Relaxed surfaces of Ti8CN2 (C2/m)

Miller indices refer to the conventional cell with roughly a = 9.5 Å, b = 7.1 Å, c = 4.5 Å, beta = 90.8°. A slab's termination, or an adsorbate's site, needn't be the most stable one. Unless it was free, the lattice is the bulk crystal's, which may come from another functional.

A (001) slab (2 C, 4 N and 16 Ti atoms), relaxed in RPBE:
22
Lattice="5.9467 0 0 -1.7025 5.6977 0 0 0 21.6533" pbc="T T F"
Ti 4.616 0.991 7.297
N 2.966 2.221 7.354
Ti 1.746 0.575 7.489
Ti 4.194 3.86 7.489
Ti 1.334 3.436 7.693
C -1.685 5.684 8.454
Ti 0.09 1.781 9.583
Ti 2.563 5.102 9.583
Ti 3.019 2.18 9.731
N 1.302 3.46 9.778
Ti -0.352 4.692 9.763
Ti 4.733 0.904 11.891
N 3.078 2.137 11.875
Ti 1.361 3.416 11.922
Ti 1.817 0.494 12.07
Ti 4.291 3.815 12.07
C -1.584 5.609 13.2
Ti 3.046 2.16 13.961
Ti 0.187 1.736 14.165
Ti 2.634 5.022 14.165
N 1.415 3.376 14.299
Ti -0.236 4.605 14.357

A (001) slab with H added as an adsorbate (2 C, 1 H, 4 N and 16 Ti atoms), relaxed in RPBE with the first 11 atoms held:
23
Lattice="5.9467 0 0 -1.7025 5.6977 0 0 0 21.6533" pbc="T T F"
Ti 4.616 0.991 6.047
N 2.966 2.221 6.104
Ti 1.746 0.575 6.239
Ti 4.194 3.86 6.239
Ti 1.334 3.436 6.443
C -1.685 5.684 7.204
Ti 0.09 1.781 8.333
Ti 2.563 5.102 8.333
Ti 3.019 2.18 8.481
N 1.302 3.46 8.528
Ti -0.352 4.692 8.513
Ti 4.731 0.905 10.633
N 3.073 2.141 10.64
Ti 1.363 3.414 10.668
Ti 1.823 0.492 10.832
Ti 4.295 3.811 10.832
C -1.588 5.612 11.958
Ti 3.093 2.126 12.743
Ti 0.147 1.758 12.91
Ti 2.602 5.053 12.91
N 1.435 3.361 13.02
Ti -0.219 4.593 13.073
H 4.454 1.112 13.841

A (001) slab with H added as an adsorbate (2 C, 1 H, 4 N and 16 Ti atoms), relaxed in RPBE with the first 11 atoms held:
23
Lattice="5.9467 0 0 -1.7025 5.6977 0 0 0 21.6533" pbc="T T F"
Ti 4.616 0.991 6.047
N 2.966 2.221 6.104
Ti 1.746 0.575 6.239
Ti 4.194 3.86 6.239
Ti 1.334 3.436 6.443
C -1.685 5.684 7.204
Ti 0.09 1.781 8.333
Ti 2.563 5.102 8.333
Ti 3.019 2.18 8.481
N 1.302 3.46 8.528
Ti -0.352 4.692 8.513
N 3.073 2.14 10.637
Ti 4.737 0.902 10.656
Ti 1.363 3.414 10.664
Ti 1.821 0.492 10.814
Ti 4.294 3.813 10.814
C -1.574 5.602 11.862
Ti 3.033 2.171 12.706
Ti 0.226 1.664 12.988
N 1.395 3.391 13.041
Ti 2.714 5.005 12.988
Ti -0.273 4.633 13.152
H 5.913 0.025 14.225

A (001) slab with OH added as an adsorbate (2 C, 1 H, 4 N, 1 O and 16 Ti atoms), relaxed in RPBE with the first 11 atoms held:
24
Lattice="5.9467 0 0 -1.7025 5.6977 0 0 0 21.6533" pbc="T T F"
Ti 4.616 0.991 6.047
N 2.966 2.221 6.104
Ti 1.746 0.575 6.239
Ti 4.194 3.86 6.239
Ti 1.334 3.436 6.443
C -1.685 5.684 7.204
Ti 0.09 1.781 8.333
Ti 2.563 5.102 8.333
Ti 3.019 2.18 8.481
N 1.302 3.46 8.528
Ti -0.352 4.692 8.513
Ti 4.722 0.912 10.632
N 3.067 2.145 10.658
Ti 1.361 3.416 10.661
Ti 1.819 0.497 10.821
Ti 4.288 3.813 10.821
C -1.597 5.619 11.942
Ti 3.074 2.141 12.769
Ti 0.172 1.73 12.945
Ti 2.636 5.038 12.945
N 1.435 3.361 13.014
Ti -0.205 4.581 13.028
O 4.398 1.153 14.111
H 4.331 1.206 15.076

A (001) slab with OH added as an adsorbate (2 C, 1 H, 4 N, 1 O and 16 Ti atoms), relaxed in RPBE with the first 11 atoms held:
24
Lattice="5.9467 0 0 -1.7025 5.6977 0 0 0 21.6533" pbc="T T F"
Ti 4.616 0.991 6.047
N 2.966 2.221 6.104
Ti 1.746 0.575 6.239
Ti 4.194 3.86 6.239
Ti 1.334 3.436 6.443
C -1.685 5.684 7.204
Ti 0.09 1.781 8.333
Ti 2.563 5.102 8.333
Ti 3.019 2.18 8.481
N 1.302 3.46 8.528
Ti -0.352 4.692 8.513
N 3.075 2.139 10.625
Ti 4.736 0.902 10.663
Ti 1.363 3.414 10.66
Ti 1.821 0.484 10.827
Ti 4.301 3.815 10.827
C -1.575 5.603 11.865
Ti 3.042 2.164 12.68
Ti 0.234 1.677 13.007
N 1.411 3.378 13.022
Ti 2.704 4.993 13.007
Ti -0.241 4.609 13.167
O 5.941 0.004 14.387
H 5.847 0.074 15.35

A (001) slab with H added as an adsorbate (4 C, 1 H, 8 N and 32 Ti atoms), relaxed in r2SCAN with the first 22 atoms held:
45
Lattice="4.1964 5.6411 0 -7.5832 5.6411 0 0 0 21.5761" pbc="T T F"
Ti -1.322 0.983 6.046
Ti -3.015 6.624 6.046
N -2.955 2.198 6.122
N -4.648 7.839 6.122
Ti -1.731 3.823 6.232
Ti -5.852 6.2 6.232
Ti 0.037 6.2 6.232
Ti -3.425 9.464 6.232
Ti -4.578 3.405 6.43
Ti 1.312 3.405 6.43
C -7.566 5.629 7.185
C -1.677 5.629 7.185
Ti 0.088 1.761 8.317
Ti -3.355 5.051 8.317
Ti 2.535 5.051 8.317
Ti -1.606 7.402 8.317
Ti -2.899 2.156 8.451
N -4.601 3.423 8.495
N 1.289 3.423 8.495
Ti -6.239 4.641 8.486
Ti -0.349 4.641 8.486
Ti -4.592 7.797 8.451
Ti -1.219 0.907 10.596
N -2.858 2.126 10.588
Ti -4.556 3.389 10.619
Ti 1.339 3.385 10.625
Ti -2.905 6.543 10.579
N -4.546 7.763 10.587
Ti -1.654 3.789 10.773
Ti -5.778 6.129 10.759
Ti 0.092 6.136 10.773
Ti -3.335 9.413 10.759
C -7.466 5.554 11.88
C -1.588 5.563 11.908
Ti -2.871 2.136 12.65
Ti -4.531 7.752 12.673
Ti 0.186 1.71 12.842
Ti -3.345 5.026 12.834
Ti 2.612 4.972 12.842
Ti -1.579 7.4 12.834
N -4.497 3.345 12.939
N 1.407 3.335 12.936
Ti -6.128 4.558 13.017
Ti -0.227 4.55 13.004
H -3.191 6.755 13.767

A (001) slab with H added as an adsorbate (4 C, 1 H, 8 N and 32 Ti atoms), relaxed in r2SCAN with the first 22 atoms held:
45
Lattice="4.1964 5.6411 0 -7.5832 5.6411 0 0 0 21.5761" pbc="T T F"
Ti -1.322 0.983 6.046
Ti -3.015 6.624 6.046
N -2.955 2.198 6.122
N -4.648 7.839 6.122
Ti -1.731 3.823 6.232
Ti -5.852 6.2 6.232
Ti 0.037 6.2 6.232
Ti -3.425 9.464 6.232
Ti -4.578 3.405 6.43
Ti 1.312 3.405 6.43
C -7.566 5.629 7.185
C -1.677 5.629 7.185
Ti 0.088 1.761 8.317
Ti -3.355 5.051 8.317
Ti 2.535 5.051 8.317
Ti -1.606 7.402 8.317
Ti -2.899 2.156 8.451
N -4.601 3.423 8.495
N 1.289 3.423 8.495
Ti -6.239 4.641 8.486
Ti -0.349 4.641 8.486
Ti -4.592 7.797 8.451
Ti -1.213 0.903 10.613
N -2.855 2.124 10.595
Ti -4.559 3.392 10.617
Ti 1.345 3.381 10.623
Ti -2.904 6.542 10.583
N -4.545 7.762 10.578
Ti -1.657 3.793 10.763
Ti -5.773 6.122 10.756
Ti 0.087 6.138 10.763
Ti -3.327 9.41 10.756
C -7.454 5.545 11.796
C -1.588 5.563 11.907
Ti -2.899 2.157 12.65
Ti -4.558 7.772 12.636
Ti -3.321 4.997 12.83
Ti -1.545 7.385 12.83
Ti 0.223 1.633 12.924
N 1.402 3.339 12.936
Ti 2.697 4.958 12.924
N -4.525 3.366 12.968
Ti -0.221 4.546 13.003
Ti -6.175 4.593 13.09
H -0.039 0.029 14.145
